Relaxed surfaces of Cd4TeS3 (R3m)

Miller indices refer to the conventional cell with roughly a = 4.3 Å, c = 42.4 Å. A slab's termination, or an adsorbate's site, needn't be the most stable one. Unless it was free, the lattice is the bulk crystal's, which may come from another functional.

A (11-20) slab (20 Cd, 15 S and 5 Te atoms), relaxed in r2SCAN+rVV10:
40
Lattice="7.3591 0 0 2.453 13.9223 0 0 0 22.8775" pbc="T T F"
Te 7.229 12.732 6.535
S 7.37 2.528 7.139
S 2.489 5.801 7.223
S 4.943 9.133 7.215
Cd 7.028 0.104 7.374
Cd 7.116 10.227 7.718
Cd 2.213 3.424 7.796
Cd 4.676 6.763 7.806
Cd 6.303 13.714 9
Te 3.717 12.691 9.163
Cd 6.251 3.174 9.304
Cd 1.315 6.566 9.318
Cd 3.735 9.878 9.293
S 3.828 2.329 9.354
S 6.262 5.719 9.417
S 8.644 9.12 9.371
S 7.486 2.422 11.439
Cd 2.589 3.147 11.439
S 2.54 5.721 11.439
Cd 4.963 6.549 11.439
S 4.936 9.104 11.439
Cd 7.379 9.908 11.439
Te 7.359 12.73 11.439
Cd 2.584 13.811 11.439
S 3.828 2.329 13.523
S 6.262 5.719 13.461
S 8.644 9.12 13.507
Cd 6.251 3.174 13.574
Cd 1.315 6.566 13.56
Cd 3.735 9.878 13.584
Te 3.717 12.691 13.714
Cd 6.303 13.714 13.877
Cd 2.213 3.424 15.082
Cd 4.676 6.763 15.071
Cd 7.116 10.227 15.159
Cd 7.028 0.104 15.504
S 7.37 2.528 15.738
S 2.489 5.801 15.655
S 4.943 9.133 15.662
Te 7.229 12.732 16.342

A (1 0 -1 16) slab (20 Cd, 15 S and 5 Te atoms), relaxed in r2SCAN+rVV10 with the first 8 atoms held:
40
Lattice="4.2488 0 0 0 24.0612 0 0 0 23.3583" pbc="T T F"
Cd 0 6.005 11.448
S 2.124 10.463 11.524
Cd 0 11.899 11.619
Te 2.124 4.29 11.746
S 2.124 16.369 11.677
Cd 0 17.807 11.77
S 2.124 22.278 11.828
Cd 0 23.723 11.91
Te 2.124 21.548 6.96
S 2.124 4.449 7.292
S 2.124 10.474 7.396
S 2.124 16.465 7.516
Cd 0 23.079 7.698
Cd 0 5.562 7.887
Cd 0 11.59 8
Cd 0 17.584 8.12
Cd 2.124 2.912 9.279
S 0 7.532 9.432
Cd 2.124 8.966 9.413
Te 0 1.102 9.467
Cd 2.124 14.936 9.517
S 0 13.503 9.606
Cd 2.124 20.826 9.686
S 0 19.404 9.839
S 0 13.513 13.581
Te 0 7.509 13.818
Cd 2.124 14.918 13.755
S 0 1.177 13.949
Cd 2.124 9.326 13.868
S 0 19.284 13.856
Cd 2.124 20.714 13.887
Cd 2.124 2.607 14.084
Cd 0 17.326 15.411
Cd 0 5.268 15.45
Cd 0 11.953 15.483
Cd 0 23.24 15.472
S 2.124 16.175 15.941
S 2.124 22.11 16.002
S 2.124 4.13 16.073
Te 2.124 10.546 16.401

A (11-23) slab (20 Cd, 15 S and 5 Te atoms), relaxed in r2SCAN+rVV10 with the first 16 atoms held:
40
Lattice="7.3591 0 0 -1.2265 14.0834 0 0 0 24.4563" pbc="T T F"
S 2.453 5.108 10.353
Cd 4.906 5.856 10.467
S 4.906 8.366 10.85
Cd 0 9.126 10.966
Te 0 11.906 11.39
Cd 2.453 13.127 11.577
S 3.68 1.532 11.956
Cd 6.133 2.277 12.07
S 6.133 4.788 12.453
Cd 1.227 5.535 12.567
S 1.227 8.046 12.95
Cd 3.68 8.806 13.066
Te 3.68 11.585 13.49
Cd 6.133 12.807 13.677
S 0 1.212 14.056
Cd 2.453 1.956 14.17
Te -0.357 13.034 6.418
Cd 1.915 13.955 7.42
S 3.701 2.264 7.756
S 6.063 5.34 8.303
Cd 5.94 2.864 8.534
S 1.105 8.771 8.744
Cd 0.834 6.343 8.909
Cd -1.023 13.18 9.025
Te 3.613 12.401 9.117
Cd 3.271 9.692 9.436
Cd 2.447 2.574 9.876
S 0.103 1.596 10.025
S 2.432 4.511 14.562
Cd 4.923 5.148 14.612
S 5.098 7.728 14.897
Cd 0.126 8.955 15.101
Cd 2.051 12.653 15.436
Cd 5.712 1.89 15.77
Te -0.317 11.481 16.09
S 3.522 0.906 16.205
Cd 0.682 5.216 16.208
Cd 3.181 7.674 16.256
S 5.906 4.178 16.72
S 1.031 7.518 17.134

A (1 0 -1 10) slab (16 Cd, 12 S and 4 Te atoms), relaxed in r2SCAN+rVV10 with the first 13 atoms held:
32
Lattice="4.2488 0 0 0 18.5544 0 0 0 24.5775" pbc="T T F"
Cd 2.124 1.532 10.111
Cd 0 10.513 10.371
S 0 5.853 11.207
S 2.124 14.851 11.454
Cd 2.124 7.229 11.63
Cd 0 16.239 11.866
S 0 11.567 12.712
Te 2.124 2.226 12.768
Cd 0 3.964 12.872
Cd 2.124 12.945 13.132
S 2.124 8.286 13.968
S 0 17.283 14.214
Cd 0 9.661 14.391
Te 2.124 15.364 6.642
S 0 6.767 7.238
Cd 0 16.617 7.76
Cd 2.124 7.663 8.047
S 2.124 3.401 8.544
Cd 0 4.7 8.704
S 0 12.384 8.793
Cd 2.124 13.667 8.925
Te 0 18.27 9.949
S 2.124 9.167 10.088
Cd 2.124 0.105 14.593
Cd 2.124 6.28 15.295
Cd 0 15.087 15.272
S 2.124 13.831 15.642
Te 0 4.702 15.849
Cd 2.124 11.481 16.571
Cd 0 2.037 16.7
S 0 10.288 16.865
S 2.124 0.846 17.031
